Relaxed crystal structures

Ba2C6O (P-3m1), relaxed in r2SCAN:
{"group": "P-3m1", "cell": {"a": 4.293, "c": 8.095}, "sites": [["O", "1a", 0, 0, 0], ["Ba", "2d", "1/3", "2/3", 0.1779], ["C", "6h", 0.3333, 0, 0.5]]}

Ba3C12O2 (P-3m1), relaxed in r2SCAN:
{"group": "P-3m1", "cell": {"a": 4.295, "c": 15.05}, "sites": [["Ba", "1b", 0, 0, 0.5], ["Ba", "2d", "1/3", "2/3", 0.0986], ["O", "2d", "1/3", "2/3", 0.926], ["C", "12j", 0.3331, 0, 0.3201]]}

Ba2C7O (C2/m), relaxed in r2SCAN:
{"group": "C2/m", "cell": {"a": 17.36, "b": 4.302, "c": 8.634, "beta": 97.79}, "sites": [["Ba", "4i", 0.8195, 0, 0.1492], ["Ba", "4i", 0.5836, 0, 0.1951], ["O", "4i", 0.678, 0, 0.0175], ["C", "4h", 0, 0.3335, 0.5], ["C", "8j", 0.1439, 0.3333, 0.5145], ["C", "8j", 0.2855, 0.3337, 0.4975], ["C", "8j", 0.4281, 0.3336, 0.4906]]}

Ba3C11O2 (C2/m), relaxed in r2SCAN:
{"group": "C2/m", "cell": {"a": 27.193, "b": 4.295, "c": 10.522, "beta": 125.04}, "sites": [["Ba", "4i", 0.5895, 0, 0.1908], ["Ba", "4i", 0.7368, 0, 0.1322], ["Ba", "4i", 0.9068, 0, 0.1473], ["O", "4i", 0.6129, 0, 0.0116], ["O", "4i", 0.8004, 0, 0.0253], ["C", "4h", 0, 0.3332, 0.5], ["C", "8j", 0.0926, 0.334, 0.5076], ["C", "8j", 0.1853, 0.3337, 0.5151], ["C", "8j", 0.2719, 0.3341, 0.4965], ["C", "8j", 0.3612, 0.3338, 0.4889], ["C", "8j", 0.4542, 0.3334, 0.4988]]}

Ba2LaC10O3 (Pmmn), relaxed in r2SCAN:
{"group": "Pmmn", "origin": 2, "cell": {"a": 12.437, "b": 4.312, "c": 8.513}, "sites": [["La", "2b", 0.25, 0.75, 0.8574], ["Ba", "4f", 0.0861, 0.25, 0.1417], ["O", "2a", 0.25, 0.25, 0.9563], ["O", "4f", 0.9069, 0.25, 0.0086], ["C", "4e", 0.25, 0.5829, 0.5042], ["C", "8g", 0.0499, 0.5828, 0.5028], ["C", "8g", 0.6499, 0.5831, 0.4935]]}

Ba2LaC10O3 (Pmm2), relaxed in r2SCAN:
{"group": "Pmm2", "cell": {"a": 12.443, "b": 4.31, "c": 8.516}, "sites": [["La", "2e", 0.1645, 0, 0.146], ["Ba", "1c", 0.5, 0, 0.1346], ["Ba", "1b", 0, 0.5, 0.8657], ["Ba", "2f", 0.3252, 0.5, 0.8548], ["O", "1a", 0, 0, 0.0137], ["O", "2e", 0.3143, 0, 0.0061], ["O", "2f", 0.1589, 0.5, 0.0471], ["O", "1d", 0.5, 0.5, -0.0183], ["C", "2g", 0, 0.3335, 0.4912], ["C", "4i", 0.2001, 0.3332, 0.4922], ["C", "4i", 0.4002, 0.333, 0.4915], ["C", "2h", 0.5, 0.1671, 0.496], ["C", "4i", 0.3002, 0.167, 0.4904], ["C", "4i", 0.1, 0.1669, 0.4941]]}

Ba2LaC10O3 (P21/c), relaxed in r2SCAN:
{"group": "P2_1/c", "cell": {"a": 8.539, "b": 12.449, "c": 8.624, "beta": 91.28}, "sites": [["La", "4e", 0.1324, 0.0819, 0.1271], ["Ba", "4e", 0.1538, 0.0805, 0.6284], ["Ba", "4e", 0.1381, 0.7474, 0.1293], ["O", "4e", 0.0132, 0.2429, 0.1235], ["O", "4e", -0.0077, 0.923, 0.1154], ["O", "4e", 0.9713, 0.92, 0.6369], ["C", "4e", 0.4959, 0.05, 0.2914], ["C", "4e", 0.4962, 0.2501, 0.2914], ["C", "4e", 0.5055, 0.4499, 0.2915], ["C", "4e", 0.5034, 0.65, 0.2915], ["C", "4e", 0.496, 0.8498, 0.2914], ["C", "4e", 0.5001, 0.05, 0.4586], ["C", "4e", 0.4965, 0.25, 0.4584], ["C", "4e", 0.501, 0.45, 0.4586], ["C", "4e", 0.502, 0.6501, 0.4586], ["C", "4e", 0.4975, 0.8498, 0.4586]]}
